Relaxed surfaces of Ga3AlSe4 (P63mc)

Miller indices refer to the conventional cell with roughly a = 3.8 Å, c = 35.4 Å. A slab's termination, or an adsorbate's site, needn't be the most stable one. Unless it was free, the lattice is the bulk crystal's, which may come from another functional.

A (0001) slab (2 Al, 6 Ga and 8 Se atoms), relaxed in r2SCAN+rVV10 with the first 10 atoms held:
16
Lattice="3.7524 0 0 -1.8762 3.2497 0 0 0 42.9808" pbc="T T F"
Se 0 0 11.758
Se 1.876 1.083 15.1
Ga 0 0 16.262
Ga 0 0 18.694
Se 1.876 1.083 19.849
Se 0 0 23.132
Ga 0 2.166 24.303
Al 0 2.166 26.79
Se 0 0 27.92
Se 0 2.166 31.262
Se 0 0 6.97
Ga 1.876 1.083 8.138
Al 1.876 1.083 10.624
Ga 0 0 32.421
Ga 0 0 34.853
Se 0 2.166 36.011

A (0001) slab (2 Al, 6 Ga and 8 Se atoms), relaxed in r2SCAN+rVV10 with the first 10 atoms held:
16
Lattice="3.7524 0 0 -1.8762 3.2497 0 0 0 42.9227" pbc="T T F"
Se 0 2.166 11.719
Se 0 0 15.002
Ga 1.876 1.083 16.173
Al 1.876 1.083 18.66
Se 0 0 19.791
Se 1.876 1.083 23.132
Ga 0 0 24.295
Ga 0 0 26.726
Se 1.876 1.083 27.881
Se 0 0 31.165
Se 0 2.166 6.971
Ga 0 0 8.129
Ga 0 0 10.561
Ga 0 2.166 32.332
Al 0 2.166 34.819
Se 0 0 35.953

A (1 0 -1 14) slab (12 Al, 36 Ga and 48 Se atoms), relaxed in r2SCAN+rVV10 with the first 48 atoms held:
96
Lattice="3.7524 0 0 0 55.8096 0 0 0 29.1364" pbc="T T F"
Se 0 10.41 12.343
Ga 1.876 54.241 12.316
Se 0 18.459 12.449
Al 0 2.522 12.462
Se 0 23.892 12.617
Se 1.876 51.797 12.617
Ga 1.876 11.966 12.663
Ga 0 39.871 12.663
Se 1.876 4.059 12.756
Ga 0 16.024 12.763
Se 0 31.964 12.756
Ga 1.876 43.928 12.763
Ga 1.876 25.454 12.944
Se 0 37.432 12.97
Al 0 29.543 13.089
Se 0 45.48 13.077
Se 1.876 7.761 14.225
Ga 0 51.592 14.198
Se 1.876 15.809 14.332
Al 1.876 55.682 14.344
Ga 0 9.317 14.545
Se 1.876 21.243 14.499
Ga 1.876 37.222 14.545
Se 0 49.148 14.499
Se 0 1.41 14.638
Ga 1.876 13.374 14.645
Se 1.876 29.315 14.638
Ga 0 41.279 14.645
Ga 0 22.805 14.826
Se 1.876 34.782 14.852
Al 1.876 26.894 14.971
Se 1.876 42.831 14.959
Se 0 5.112 16.107
Ga 1.876 48.943 16.081
Se 0 13.16 16.214
Al 0 53.033 16.226
Ga 1.876 6.668 16.427
Se 0 18.594 16.381
Ga 0 34.573 16.427
Se 1.876 46.499 16.381
Ga 0 10.725 16.527
Se 0 26.666 16.52
Ga 1.876 38.63 16.527
Se 1.876 54.571 16.52
Ga 1.876 20.155 16.708
Se 0 32.133 16.734
Se 0 40.182 16.841
Al 0 24.245 16.853
Se 0 4.522 7.372
Se 1.876 45.909 7.61
Se 0 15.562 8.385
Ga 1.876 3.773 8.545
Se 0 29.051 8.715
Se 1.876 1.37 8.915
Ga 0 45.335 8.879
Se 0 42.88 9.269
Ga 1.876 16.588 9.522
Ga 1.876 30.112 9.803
Se 1.876 12.983 10.433
Ga 0 1.066 10.474
Se 0 6.86 10.733
Se 1.876 26.453 10.708
Se 0 54.434 10.723
Al 1.876 5.5 10.775
Ga 0 14.546 10.763
Ga 1.876 42.552 10.784
Ga 1.876 18.551 10.901
Ga 0 46.873 11.024
Ga 0 28.019 11.076
Se 1.876 40.096 11.093
Se 1.876 48.278 11.099
Al 1.876 32.036 11.242
Ga 0 47.207 17.741
Se 1.876 2.32 18.127
Ga 0 3.725 18.145
Se 1.876 10.505 18.102
Al 1.876 50.329 18.179
Ga 1.876 31.918 18.315
Ga 1.876 8.059 18.398
Se 1.876 15.783 18.385
Ga 0 17.195 18.413
Se 1.876 23.993 18.399
Ga 0 36.035 18.426
Se 0 51.899 18.396
Al 1.876 21.552 18.737
Se 1.876 37.606 18.744
Ga 1.876 33.959 19.608
Se 0 7.727 19.92
Al 0 48 20.014
Se 0 21.19 20.215
Ga 0 5.291 20.312
Se 1.876 49.433 20.509
Al 0 18.742 20.639
Se 0 35.013 20.759
Se 1.876 4.675 21.561
Se 1.876 18.18 21.874
